Relaxed structures from a DFT study of the reaction O-Zr(NEtMe)3* + NH3 → O-Zr(NH2)(NEtMe)2* + HNEtMe (co-reactant's ligand exchange; following O-H* + Zr(NEtMe)4 → O-Zr(NEtMe)3* + HNEtMe; the grafted Zr is bonded to one O and one OH of the surface) on α-cristobalite SiO2(101) with 4.9 single silanols per nm²

They can include metastable forms and reference structures, such as a clean host or a free molecule. Learned potentials proposed many of the starting structures, and made any amorphous part.

A slab (C9H42N4O64Si32Zr), relaxed in r2SCAN+rVV10 with the first 40 atoms held:
152
Lattice="12.8567 0 0 -2.0524 12.6918 0 0 0 27.5" pbc="T T F"
H 7.08 2.814 6
H 3.353 5.987 6
H -0.375 9.16 6
H 8.755 12.333 6
H 1.73 0.184 6.474
H 10.859 3.357 6.474
H 7.132 6.53 6.474
H 3.405 9.703 6.474
O 5.86 1.102 7.332
O 2.133 4.275 7.332
O 11.262 7.448 7.332
O 7.535 10.621 7.332
Si 6.589 2.542 7.355
Si 2.862 5.715 7.355
Si -0.866 8.888 7.355
Si 8.264 12.061 7.355
Si 2.254 0.295 7.843
O 9.267 0.518 7.773
Si 11.383 3.467 7.843
O 5.539 3.691 7.773
Si 7.656 6.64 7.843
O 1.812 6.864 7.773
Si 3.929 9.813 7.843
O 10.941 10.037 7.773
O 0 2.816 7.898
O 9.129 5.989 7.898
O 5.402 9.162 7.898
O 1.675 12.335 7.898
Si 5.232 0.017 8.345
O 2.383 1.84 8.29
Si 1.505 3.19 8.345
O 11.512 5.013 8.29
Si 10.634 6.363 8.345
O 7.785 8.186 8.29
Si 6.907 9.536 8.345
O 4.058 11.358 8.29
O 7.806 2.577 8.414
O 4.078 5.75 8.414
O 0.351 8.923 8.414
O 9.481 12.096 8.414
Si 5.379 4.891 8.849
Si 9.107 1.72 8.85
O 10.406 2.678 8.863
O 6.678 5.851 8.862
Si 1.651 8.062 8.851
O 2.952 9.02 8.863
Si 10.783 11.239 8.852
O -0.777 12.199 8.862
O 5.22 0.691 9.809
O 1.52 3.825 9.827
O 10.65 7.006 9.825
O 6.894 10.183 9.828
O 5.206 4.289 10.336
O 1.467 7.45 10.333
O 8.944 1.139 10.351
O 10.61 10.659 10.35
O 9.18 5.362 11.247
O 1.705 11.733 11.211
Si 4.533 0.46 11.25
O 0.045 2.196 11.268
Si 0.852 3.604 11.273
Si 9.978 6.77 11.266
O 5.452 8.557 11.292
Si 6.237 9.969 11.285
O 3.542 1.677 11.622
O -0.159 4.827 11.589
O 8.961 7.98 11.604
O 5.234 11.177 11.657
Si 9.411 1.373 11.884
Si 5.67 4.533 11.867
Si 1.942 7.705 11.862
Si -1.752 10.877 11.88
O 3.403 7.075 12.14
O -0.292 10.264 12.149
O 10.869 0.751 12.192
O 9.531 2.942 12.238
O 7.136 3.913 12.153
O 5.809 6.109 12.178
O 2.076 9.277 12.158
O -1.657 12.447 12.245
O 5.727 0.489 12.345
Si 12.426 1.131 12.398
O 1.993 3.625 12.414
Si 8.68 4.307 12.378
O 11.132 6.792 12.4
Si 4.949 7.459 12.381
O 7.432 9.997 12.384
Si 1.27 10.667 12.371
Si -0.385 5.947 12.739
Si 8.75 9.126 12.723
O 8.343 0.614 12.835
Si 3.334 2.789 12.798
O 4.604 3.8 12.827
O 0.875 6.955 12.827
O 10.027 10.106 12.82
Si 4.985 12.345 12.754
O 1.637 11.293 13.784
O -0.188 1.772 13.877
O 8.917 4.968 13.851
O 5.17 8.035 13.884
H 0.726 1.758 14.198
H 6.148 1.861 14.22
O 3.037 2.135 14.232
H 9.832 4.945 14.164
O -0.726 5.228 14.163
H 6.09 8.11 14.167
O 8.392 8.449 14.172
O 4.659 11.761 14.24
H -0.274 4.4 14.359
H 8.806 7.605 14.379
H 5.503 11.447 14.747
H 7.609 11.68 14.671
H 2.876 8.911 14.777
H 3.758 1.764 14.86
H -0.174 12.684 14.997
H -1.047 10.344 15.079
H 10.522 11.551 15.181
C 6.07 1.996 15.297
H 7.31 10.214 15.311
N 6.995 11.179 15.307
H 5.889 3.065 15.464
Zr 2.562 11.794 15.51
H 7.044 1.752 15.745
C -1.469 11.135 15.703
H 2.462 7.539 15.789
C 2.527 8.627 15.774
N 4.986 1.185 15.856
H 1.52 9.028 15.927
C -0.43 12.224 15.956
H 7.155 11.556 16.233
H 1.173 0.328 16.575
H 11.033 10.685 16.632
N 0.797 11.748 16.578
H 4.006 3.606 16.737
H 4.475 8.671 16.69
C 3.486 9.135 16.838
N 3.6 10.577 16.798
H 2.725 2.418 16.978
C 4.712 1.613 17.241
C 3.7 2.749 17.339
H 5.658 1.917 17.712
H 4.592 12.188 17.714
H 4.338 0.765 17.825
H 3.14 8.813 17.836
H 5.482 10.655 17.759
C 4.477 11.104 17.816
C 0.596 11.32 17.945
H -0.083 10.459 18.027
H 3.592 3.08 18.374
H 1.547 11.027 18.391
H 0.165 12.127 18.559
H 4.1 10.906 18.832

A slab (C9H42N4O64Si32Zr), relaxed in r2SCAN+rVV10 with the first 40 atoms held:
152
Lattice="12.8567 0 0 -2.0524 12.6918 0 0 0 27.5" pbc="T T F"
H 7.08 2.814 6
H 3.353 5.987 6
H -0.375 9.16 6
H 8.755 12.333 6
H 1.73 0.184 6.474
H 10.859 3.357 6.474
H 7.132 6.53 6.474
H 3.405 9.703 6.474
O 5.86 1.102 7.332
O 2.133 4.275 7.332
O 11.262 7.448 7.332
O 7.535 10.621 7.332
Si 6.589 2.542 7.355
Si 2.862 5.715 7.355
Si -0.866 8.888 7.355
Si 8.264 12.061 7.355
Si 2.254 0.295 7.843
O 9.267 0.518 7.773
Si 11.383 3.467 7.843
O 5.539 3.691 7.773
Si 7.656 6.64 7.843
O 1.812 6.864 7.773
Si 3.929 9.813 7.843
O 10.941 10.037 7.773
O 0 2.816 7.898
O 9.129 5.989 7.898
O 5.402 9.162 7.898
O 1.675 12.335 7.898
Si 5.232 0.017 8.345
O 2.383 1.84 8.29
Si 1.505 3.19 8.345
O 11.512 5.013 8.29
Si 10.634 6.363 8.345
O 7.785 8.186 8.29
Si 6.907 9.536 8.345
O 4.058 11.358 8.29
O 7.806 2.577 8.414
O 4.078 5.75 8.414
O 0.351 8.923 8.414
O 9.481 12.096 8.414
Si 5.378 4.892 8.848
Si 1.647 8.063 8.846
Si 9.106 1.72 8.855
O 10.407 2.676 8.863
O 6.679 5.85 8.864
O 2.954 9.014 8.866
Si 10.785 11.24 8.85
O -0.775 12.199 8.862
O 5.23 0.69 9.808
O 1.537 3.828 9.824
O 10.668 7.001 9.824
O 6.895 10.152 9.846
O 5.194 4.306 10.341
O 1.419 7.453 10.323
O 10.619 10.664 10.349
O 8.937 1.152 10.361
O 0.087 2.151 11.233
O 9.214 5.322 11.223
O 1.788 11.671 11.205
Si 4.574 0.421 11.257
Si 0.874 3.568 11.265
Si 10.003 6.737 11.262
Si 6.288 9.934 11.326
O 5.488 8.525 11.35
O 3.548 1.606 11.647
O -0.154 4.77 11.596
O 8.978 7.936 11.604
O 5.285 11.133 11.723
Si 1.927 7.657 11.843
Si 9.421 1.359 11.895
Si 5.672 4.505 11.873
Si -1.724 10.864 11.875
O 3.39 6.989 12.031
O 7.147 3.896 12.116
O -0.255 10.253 12.111
O 10.889 0.743 12.153
O 2.094 9.215 12.2
O 5.774 0.475 12.338
O 9.539 2.926 12.279
O 5.789 6.07 12.26
O -1.635 12.429 12.269
Si 12.443 1.113 12.378
O 2.018 3.586 12.402
Si 8.687 4.292 12.364
O 11.157 6.747 12.396
Si 4.909 7.416 12.367
O 7.488 9.932 12.415
Si 1.307 10.627 12.364
Si -0.375 5.888 12.746
Si 3.345 2.739 12.801
O 4.625 3.738 12.828
O 0.892 6.893 12.831
Si 8.819 9.067 12.75
O 10.075 10.076 12.811
Si 5.014 12.319 12.799
O 8.37 0.593 12.856
O -0.183 1.8 13.842
O 8.874 5.002 13.825
O 1.656 11.265 13.778
O 5.055 8.061 13.862
H 0.722 1.759 14.186
H 6.166 1.856 14.237
O 3.038 2.113 14.246
H 9.778 5.002 14.168
O -0.699 5.162 14.169
H 8.587 7.414 14.23
O 8.634 8.376 14.21
H -0.366 4.265 14.283
O 4.646 11.755 14.275
H 4.557 7.64 14.567
H 5.438 11.153 14.767
H 3.761 1.749 14.872
H 2.759 8.867 14.852
H 6.461 9.454 14.858
H -0.185 12.625 14.904
H -1.07 10.295 15.104
H 10.509 11.514 15.149
C 6.087 1.988 15.315
N 6.448 10.348 15.343
H 7.384 10.732 15.286
H 5.904 3.056 15.486
Zr 2.579 11.794 15.49
C -1.484 11.119 15.689
H 7.06 1.741 15.761
N 5.003 1.174 15.869
H 2.301 7.509 15.89
C 2.4 8.596 15.85
C -0.44 12.215 15.884
H 1.4 9.022 15.967
H 6.241 10.172 16.319
H 1.167 0.35 16.465
N 0.788 11.767 16.528
H 11.017 10.718 16.64
H 3.987 3.578 16.748
N 3.537 10.537 16.828
H 4.31 8.583 16.874
C 3.337 9.111 16.933
H 2.72 2.375 16.98
C 4.715 1.594 17.252
C 3.688 2.716 17.348
H 5.655 1.909 17.729
H 4.348 0.742 17.833
H 4.508 12.144 17.774
H 2.928 8.852 17.924
C 4.31 11.077 17.92
C 0.572 11.39 17.907
H -0.095 10.523 18.013
H 5.289 10.579 18.034
H 3.57 3.044 18.383
H 1.519 11.128 18.383
H 0.12 12.213 18.484
H 3.803 10.962 18.891

A slab (C9H42N4O64Si32Zr), relaxed in r2SCAN+rVV10 with the first 40 atoms held:
152
Lattice="12.8567 0 0 -2.0524 12.6918 0 0 0 27.5" pbc="T T F"
H 7.08 2.814 6
H 3.353 5.987 6
H -0.375 9.16 6
H 8.755 12.333 6
H 1.73 0.184 6.474
H 10.859 3.357 6.474
H 7.132 6.53 6.474
H 3.405 9.703 6.474
O 5.86 1.102 7.332
O 2.133 4.275 7.332
O 11.262 7.448 7.332
O 7.535 10.621 7.332
Si 6.589 2.542 7.355
Si 2.862 5.715 7.355
Si -0.866 8.888 7.355
Si 8.264 12.061 7.355
Si 2.254 0.295 7.843
O 9.267 0.518 7.773
Si 11.383 3.467 7.843
O 5.539 3.691 7.773
Si 7.656 6.64 7.843
O 1.812 6.864 7.773
Si 3.929 9.813 7.843
O 10.941 10.037 7.773
O 0 2.816 7.898
O 9.129 5.989 7.898
O 5.402 9.162 7.898
O 1.675 12.335 7.898
Si 5.232 0.017 8.345
O 2.383 1.84 8.29
Si 1.505 3.19 8.345
O 11.512 5.013 8.29
Si 10.634 6.363 8.345
O 7.785 8.186 8.29
Si 6.907 9.536 8.345
O 4.058 11.358 8.29
O 7.806 2.577 8.414
O 4.078 5.75 8.414
O 0.351 8.923 8.414
O 9.481 12.096 8.414
Si 9.1 1.718 8.84
O 10.406 2.669 8.869
Si 5.381 4.893 8.852
O 6.681 5.853 8.862
Si 1.65 8.063 8.853
O 2.953 9.019 8.864
Si 10.781 11.241 8.858
O -0.773 12.193 8.861
O 5.23 0.678 9.817
O 1.551 3.808 9.833
O 10.654 6.991 9.833
O 6.925 10.183 9.824
O 8.842 1.11 10.315
O 1.463 7.459 10.339
O 5.236 4.321 10.356
O 10.592 10.7 10.369
O 5.492 8.488 11.217
O 1.754 11.698 11.228
Si 4.569 0.431 11.268
O 0.133 2.125 11.259
Si 0.905 3.546 11.286
O 9.245 5.307 11.276
Si 10.015 6.733 11.286
Si 6.271 9.902 11.265
O -0.128 4.758 11.591
O 8.989 7.926 11.646
O 5.231 11.079 11.649
O 3.588 1.639 11.669
Si 9.402 1.288 11.815
Si 5.706 4.535 11.891
Si 1.944 7.683 11.871
Si 11.085 10.89 11.906
O 10.864 0.641 11.951
O 3.422 7.077 12.121
O -0.303 10.267 12.116
O 9.532 2.844 12.213
O 7.172 3.913 12.176
O 2.053 9.25 12.214
O 5.786 0.446 12.348
O 5.826 6.103 12.267
Si 12.364 1.118 12.371
O 2.043 3.587 12.429
Si 8.734 4.237 12.384
O 11.18 6.741 12.409
Si 4.964 7.461 12.363
O 7.434 9.926 12.388
Si 1.251 10.651 12.377
O -1.686 12.437 12.359
Si -0.348 5.873 12.742
Si 5.021 12.258 12.726
O 8.384 0.515 12.825
Si 3.383 2.765 12.835
O 4.65 3.781 12.837
O 0.909 6.886 12.833
Si 8.764 9.083 12.757
O 10.035 10.068 12.832
O 12.376 1.891 13.786
O 5.172 8.17 13.822
O 1.571 11.289 13.799
O 9.028 4.814 13.885
H 9.969 4.932 14.091
H 6.251 1.797 14.226
H -0.323 4.23 14.248
O -0.688 5.122 14.152
H 6.076 8.138 14.163
O 8.396 8.418 14.202
O 4.67 11.636 14.209
O 3.164 2.138 14.289
H 11.566 1.786 14.374
H 4.906 10.715 14.384
H 8.899 7.648 14.482
H 2.407 8.698 14.815
H 9.505 0.99 14.899
H 3.896 1.816 14.896
H 1.805 0.228 15.106
H -1.132 10.575 15.067
H 9.606 2.59 15.158
H 10.442 11.779 15.228
N 10.118 1.718 15.254
C 6.229 1.902 15.31
H 6.1 2.974 15.512
Zr 2.424 11.822 15.534
H 7.214 1.61 15.706
C -1.551 11.335 15.731
N 5.154 1.116 15.898
C 2.119 8.552 15.859
H 1.92 7.489 16
H 1.188 9.097 16.041
C -0.506 12.403 16.035
H 10.245 1.548 16.245
H 4.141 8.452 16.579
N 3.489 10.445 16.627
H 10.948 10.839 16.635
N 0.711 11.879 16.649
H 1.11 0.483 16.691
C 3.225 9.027 16.785
H 4.204 3.488 16.924
H 2.95 2.268 17.147
H 5.546 10.357 17.132
C 4.953 1.489 17.309
H 4.804 11.958 17.266
C 4.623 10.888 17.412
C 3.929 2.6 17.497
H 5.92 1.786 17.74
H 2.956 8.813 17.833
H 4.627 0.615 17.887
C 0.527 11.458 18.019
H -0.222 10.66 18.121
H 1.465 11.077 18.427
H 3.847 2.883 18.549
H 4.468 10.721 18.489
H 0.196 12.296 18.653

A slab (C9H42N4O64Si32Zr), relaxed in r2SCAN+rVV10 with the first 40 atoms held:
152
Lattice="12.8567 0 0 -2.0524 12.6918 0 0 0 27.5" pbc="T T F"
H 7.08 2.814 6
H 3.353 5.987 6
H -0.375 9.16 6
H 8.755 12.333 6
H 1.73 0.184 6.474
H 10.859 3.357 6.474
H 7.132 6.53 6.474
H 3.405 9.703 6.474
O 5.86 1.102 7.332
O 2.133 4.275 7.332
O 11.262 7.448 7.332
O 7.535 10.621 7.332
Si 6.589 2.542 7.355
Si 2.862 5.715 7.355
Si -0.866 8.888 7.355
Si 8.264 12.061 7.355
Si 2.254 0.294 7.843
O 9.266 0.518 7.774
Si 11.383 3.467 7.843
O 5.539 3.691 7.774
Si 7.656 6.64 7.843
O 1.812 6.864 7.774
Si 3.929 9.813 7.843
O 10.942 10.037 7.774
O 0 2.816 7.898
O 9.129 5.989 7.898
O 5.402 9.162 7.898
O 1.675 12.335 7.898
Si 5.232 0.017 8.345
O 2.383 1.84 8.29
Si 1.505 3.19 8.345
O 11.512 5.013 8.29
Si 10.634 6.363 8.345
O 7.785 8.186 8.29
Si 6.907 9.536 8.345
O 4.058 11.358 8.29
O 7.806 2.577 8.414
O 4.078 5.75 8.414
O 0.351 8.923 8.414
O 9.48 12.096 8.414
Si 5.378 4.891 8.849
Si 9.108 1.72 8.85
O 10.406 2.678 8.864
O 6.678 5.85 8.863
Si 1.651 8.062 8.851
O 2.952 9.02 8.863
Si 10.783 11.239 8.852
O -0.778 12.199 8.863
O 5.221 0.692 9.809
O 1.521 3.827 9.826
O 10.649 7.007 9.825
O 6.894 10.185 9.827
O 5.205 4.288 10.336
O 1.47 7.451 10.335
O 10.611 10.658 10.35
O 8.945 1.137 10.351
Si 4.533 0.464 11.249
O 1.703 11.74 11.213
O 0.041 2.204 11.27
Si 0.852 3.61 11.273
O 9.177 5.369 11.252
Si 9.978 6.775 11.267
O 5.451 8.562 11.293
Si 6.237 9.973 11.284
O 3.544 1.684 11.619
O -0.157 4.835 11.589
O 8.964 7.988 11.605
O 5.234 11.182 11.655
Si 9.411 1.375 11.883
Si 5.671 4.535 11.866
Si 1.943 7.711 11.863
Si -1.75 10.883 11.879
O 3.404 7.081 12.148
O 10.869 0.754 12.195
O 9.531 2.945 12.231
O 7.135 3.914 12.155
O 5.809 6.111 12.172
O 2.076 9.283 12.156
O -0.292 10.268 12.154
O -1.655 12.454 12.236
O 5.726 0.493 12.344
Si 12.426 1.135 12.397
O 1.992 3.629 12.414
Si 8.68 4.309 12.379
O 11.132 6.797 12.401
Si 4.951 7.462 12.381
O 7.431 10.002 12.383
Si 1.27 10.672 12.373
Si -0.383 5.953 12.739
Si 8.751 9.135 12.723
O 8.342 0.618 12.835
Si 3.334 2.794 12.797
O 4.604 3.805 12.829
O 0.875 6.963 12.829
O 10.026 10.116 12.821
Si 4.985 12.348 12.753
O 1.639 11.297 13.786
O -0.185 1.77 13.879
O 8.917 4.961 13.855
O 5.183 8.035 13.884
H 0.731 1.762 14.193
H 6.149 1.85 14.225
O 3.035 2.137 14.23
H 9.833 4.943 14.165
O -0.723 5.234 14.164
H 6.105 8.102 14.163
O 8.391 8.461 14.173
O 4.658 11.762 14.238
H -0.27 4.408 14.361
H 8.822 7.63 14.396
H 5.502 11.445 14.748
H 7.601 11.705 14.726
H 2.905 8.946 14.755
H 3.755 1.765 14.857
H 1.899 0.01 15.024
H -1.038 10.365 15.073
H 10.539 11.58 15.185
C 6.067 1.993 15.3
H 7.299 10.203 15.276
N 6.977 11.165 15.319
H 5.887 3.064 15.457
Zr 2.568 11.793 15.513
H 2.526 7.543 15.735
C 2.566 8.632 15.746
C -1.458 11.151 15.705
H 7.039 1.752 15.754
N 4.98 1.187 15.861
H 1.551 9.007 15.912
C -0.412 12.229 15.975
H 7.112 11.49 16.269
H 1.196 0.326 16.607
H 11.037 10.692 16.627
N 0.811 11.735 16.59
H 4.051 3.642 16.72
H 4.513 8.688 16.664
C 3.518 9.136 16.819
N 3.612 10.58 16.8
H 2.736 2.49 16.949
C 4.698 1.631 17.239
C 3.716 2.794 17.32
H 5.645 1.914 17.722
H 4.293 0.796 17.82
H 3.176 8.794 17.811
H 5.477 10.67 17.794
C 4.464 11.103 17.84
H 4.565 12.191 17.756
C 0.607 11.285 17.949
H -0.073 10.425 18.015
H 3.605 3.132 18.353
H 1.557 10.984 18.392
H 0.176 12.083 18.576
H 4.075 10.884 18.847

A slab (C6H33N3O64Si32Zr), relaxed in r2SCAN+rVV10 with the first 40 atoms held:
139
Lattice="12.8567 0 0 -2.0524 12.6918 0 0 0 27.5" pbc="T T F"
H 7.08 2.814 6
H 3.353 5.987 6
H -0.375 9.16 6
H 8.755 12.333 6
H 1.73 0.184 6.474
H 10.859 3.357 6.474
H 7.132 6.53 6.474
H 3.405 9.703 6.474
O 5.86 1.102 7.332
O 2.133 4.275 7.332
O 11.262 7.448 7.332
O 7.535 10.621 7.332
Si 6.589 2.542 7.355
Si 2.862 5.715 7.355
Si -0.866 8.888 7.355
Si 8.264 12.061 7.355
Si 2.254 0.295 7.843
O 9.267 0.518 7.773
Si 11.383 3.467 7.843
O 5.539 3.691 7.773
Si 7.656 6.64 7.843
O 1.812 6.864 7.773
Si 3.929 9.813 7.843
O 10.941 10.037 7.773
O 0 2.816 7.898
O 9.129 5.989 7.898
O 5.402 9.162 7.898
O 1.675 12.335 7.898
Si 5.232 0.017 8.345
O 2.383 1.84 8.29
Si 1.505 3.19 8.345
O 11.512 5.013 8.29
Si 10.634 6.363 8.345
O 7.785 8.186 8.29
Si 6.907 9.536 8.345
O 4.058 11.358 8.29
O 7.806 2.577 8.414
O 4.078 5.75 8.414
O 0.351 8.923 8.414
O 9.481 12.096 8.414
Si 1.651 8.062 8.849
Si 9.108 1.72 8.853
O 10.407 2.678 8.864
Si 5.379 4.893 8.852
O 6.68 5.85 8.862
O 2.951 9.021 8.863
Si 10.78 11.237 8.853
O -0.776 12.193 8.863
O 5.225 0.661 9.826
O 1.518 3.836 9.82
O 10.658 7.011 9.821
O 6.914 10.19 9.823
O 1.47 7.443 10.329
O 10.574 10.66 10.347
O 8.943 1.148 10.36
O 5.203 4.318 10.35
O 9.187 5.363 11.234
O 5.439 8.552 11.238
Si 4.545 0.467 11.277
O 0.074 2.182 11.26
Si 0.851 3.605 11.266
Si 9.979 6.776 11.259
Si 6.246 9.954 11.266
O 1.7 11.75 11.288
O 3.569 1.704 11.615
O -0.177 4.813 11.585
O 8.96 7.986 11.585
O 5.238 11.167 11.628
Si 9.415 1.38 11.894
Si 5.669 4.557 11.884
Si 1.934 7.7 11.859
Si 11.07 10.863 11.877
O -0.326 10.23 12.1
O 10.878 0.774 12.187
O 7.136 3.94 12.158
O 5.803 6.131 12.221
O 3.402 7.093 12.151
O 2.058 9.275 12.154
O -1.666 12.43 12.247
O 9.518 2.948 12.256
O 5.744 0.497 12.376
Si 12.44 1.128 12.397
O 2.002 3.655 12.395
Si 8.683 4.324 12.377
O 11.13 6.794 12.395
Si 4.947 7.49 12.368
O 7.408 9.966 12.392
Si 1.218 10.642 12.384
Si -0.394 5.937 12.733
Si 8.733 9.103 12.738
Si 5.006 12.331 12.721
O 8.343 0.608 12.838
Si 3.333 2.812 12.79
O 4.61 3.814 12.845
O 0.872 6.938 12.818
O 10.004 10.095 12.831
O 8.925 5.007 13.84
O 5.189 8.159 13.837
O 1.498 11.194 13.849
O -0.149 1.782 13.866
H 6.106 8.141 14.146
H 0.775 1.786 14.159
O 3.009 2.145 14.212
H 9.838 4.976 14.16
O -0.733 5.219 14.158
O 8.379 8.372 14.152
O 4.644 11.662 14.186
H -0.309 4.373 14.338
H 8.751 7.495 14.301
H 5.026 10.802 14.408
H 2.534 8.554 14.721
H 3.763 1.707 14.752
H -1.021 10.579 15.123
H 5.806 1.387 15.296
H 2.036 0.157 15.435
H 10.617 11.823 15.436
Zr 2.483 11.601 15.548
N 4.945 1 15.669
C 2.292 8.354 15.768
H 2.118 7.283 15.866
C -1.402 11.275 15.873
H 1.357 8.867 16.013
C -0.3 12.24 16.302
H 4.342 8.257 16.403
H 4.757 1.481 16.542
N 3.663 10.238 16.534
C 3.429 8.813 16.664
H 11.071 10.697 16.715
N 0.899 11.584 16.82
H 5.743 10.202 16.953
H 1.365 0.255 17.053
H 4.956 11.771 17.174
C 4.815 10.691 17.288
H 3.204 8.565 17.715
H -0.031 10.135 18.065
C 0.704 10.951 18.105
H 4.71 10.482 18.362
H 1.647 10.531 18.459
H 0.348 11.672 18.855

A slab (C6H33N3O64Si32Zr), relaxed in r2SCAN+rVV10 with the first 40 atoms held:
139
Lattice="12.8567 0 0 -2.0524 12.6918 0 0 0 27.5" pbc="T T F"
H 7.08 2.814 6
H 3.353 5.987 6
H -0.375 9.16 6
H 8.755 12.333 6
H 1.73 0.184 6.474
H 10.859 3.357 6.474
H 7.132 6.53 6.474
H 3.405 9.703 6.474
O 5.86 1.102 7.332
O 2.133 4.275 7.332
O 11.262 7.448 7.332
O 7.535 10.621 7.332
Si 6.589 2.542 7.355
Si 2.862 5.715 7.355
Si -0.866 8.888 7.355
Si 8.264 12.061 7.355
Si 2.254 0.295 7.843
O 9.267 0.518 7.773
Si 11.383 3.467 7.843
O 5.539 3.691 7.773
Si 7.656 6.64 7.843
O 1.812 6.864 7.773
Si 3.929 9.813 7.843
O 10.941 10.037 7.773
O 0 2.816 7.898
O 9.129 5.989 7.898
O 5.402 9.162 7.898
O 1.675 12.335 7.898
Si 5.232 0.017 8.345
O 2.383 1.84 8.29
Si 1.505 3.19 8.345
O 11.512 5.013 8.29
Si 10.634 6.363 8.345
O 7.785 8.186 8.29
Si 6.907 9.536 8.345
O 4.058 11.358 8.29
O 7.806 2.577 8.414
O 4.078 5.75 8.414
O 0.351 8.923 8.414
O 9.481 12.096 8.414
Si 1.651 8.062 8.849
Si 9.108 1.72 8.853
O 10.407 2.678 8.864
Si 5.378 4.892 8.852
O 6.679 5.85 8.862
O 2.951 9.021 8.863
Si 10.779 11.237 8.853
O -0.775 12.193 8.863
O 5.226 0.662 9.825
O 1.518 3.838 9.819
O 10.658 7.01 9.821
O 6.914 10.188 9.823
O 1.47 7.445 10.33
O 10.572 10.661 10.347
O 8.945 1.148 10.36
O 5.202 4.318 10.351
O 9.185 5.366 11.236
O 5.446 8.55 11.244
Si 4.547 0.467 11.276
O 0.077 2.182 11.258
Si 0.851 3.607 11.264
Si 9.98 6.777 11.259
Si 6.249 9.953 11.268
O 1.707 11.748 11.286
O 3.568 1.701 11.614
O -0.179 4.812 11.585
O 8.965 7.99 11.585
O 5.24 11.166 11.628
Si 9.418 1.381 11.894
Si 5.668 4.553 11.885
Si 1.935 7.7 11.86
Si 11.072 10.864 11.877
O 3.404 7.092 12.149
O -0.323 10.231 12.092
O 10.882 0.777 12.188
O 7.136 3.938 12.157
O 5.803 6.127 12.226
O 2.06 9.273 12.16
O -1.663 12.431 12.247
O 9.519 2.95 12.255
O 5.747 0.499 12.374
Si 12.444 1.129 12.397
O 2.004 3.659 12.39
Si 8.682 4.324 12.377
O 11.132 6.793 12.396
Si 4.948 7.487 12.371
O 7.414 9.97 12.393
Si 1.22 10.642 12.383
Si -0.393 5.936 12.734
Si 8.738 9.105 12.739
Si 5.008 12.332 12.719
O 8.346 0.607 12.838
Si 3.33 2.81 12.788
O 4.61 3.808 12.847
O 0.874 6.936 12.819
O 10.01 10.097 12.836
O 8.922 5.006 13.841
O 5.186 8.154 13.842
O 1.498 11.198 13.848
O -0.139 1.786 13.863
H 0.786 1.79 14.156
O 2.997 2.14 14.207
H 9.835 4.974 14.162
O -0.73 5.219 14.159
H 6.103 8.138 14.152
O 8.382 8.372 14.152
O 4.642 11.665 14.184
H -0.304 4.374 14.34
H 8.753 7.495 14.3
H 5.03 10.81 14.412
H 3.76 1.709 14.747
H 2.513 8.575 14.754
H 5.814 1.409 15.229
H -0.185 12.556 15.274
Zr 2.481 11.632 15.538
N 4.964 1.028 15.633
C 2.276 8.391 15.804
H 2.097 7.321 15.916
H 1.343 8.91 16.048
C -0.312 12.329 16.339
H 4.33 8.297 16.428
H -1.147 11.613 16.397
H 4.805 1.518 16.507
N 3.65 10.278 16.549
H 0.445 1.335 16.662
C 3.418 8.855 16.691
N 0.905 11.684 16.826
H 2.155 1.668 16.967
H 5.728 10.247 16.976
C 1.367 0.92 17.075
H 4.942 11.82 17.17
C 4.799 10.742 17.301
H 3.2 8.613 17.744
H 1.203 0.741 18.138
H -0.11 10.392 18.148
C 0.746 11.083 18.132
H 1.644 10.521 18.395
H 4.69 10.55 18.378
H 0.578 11.826 18.922
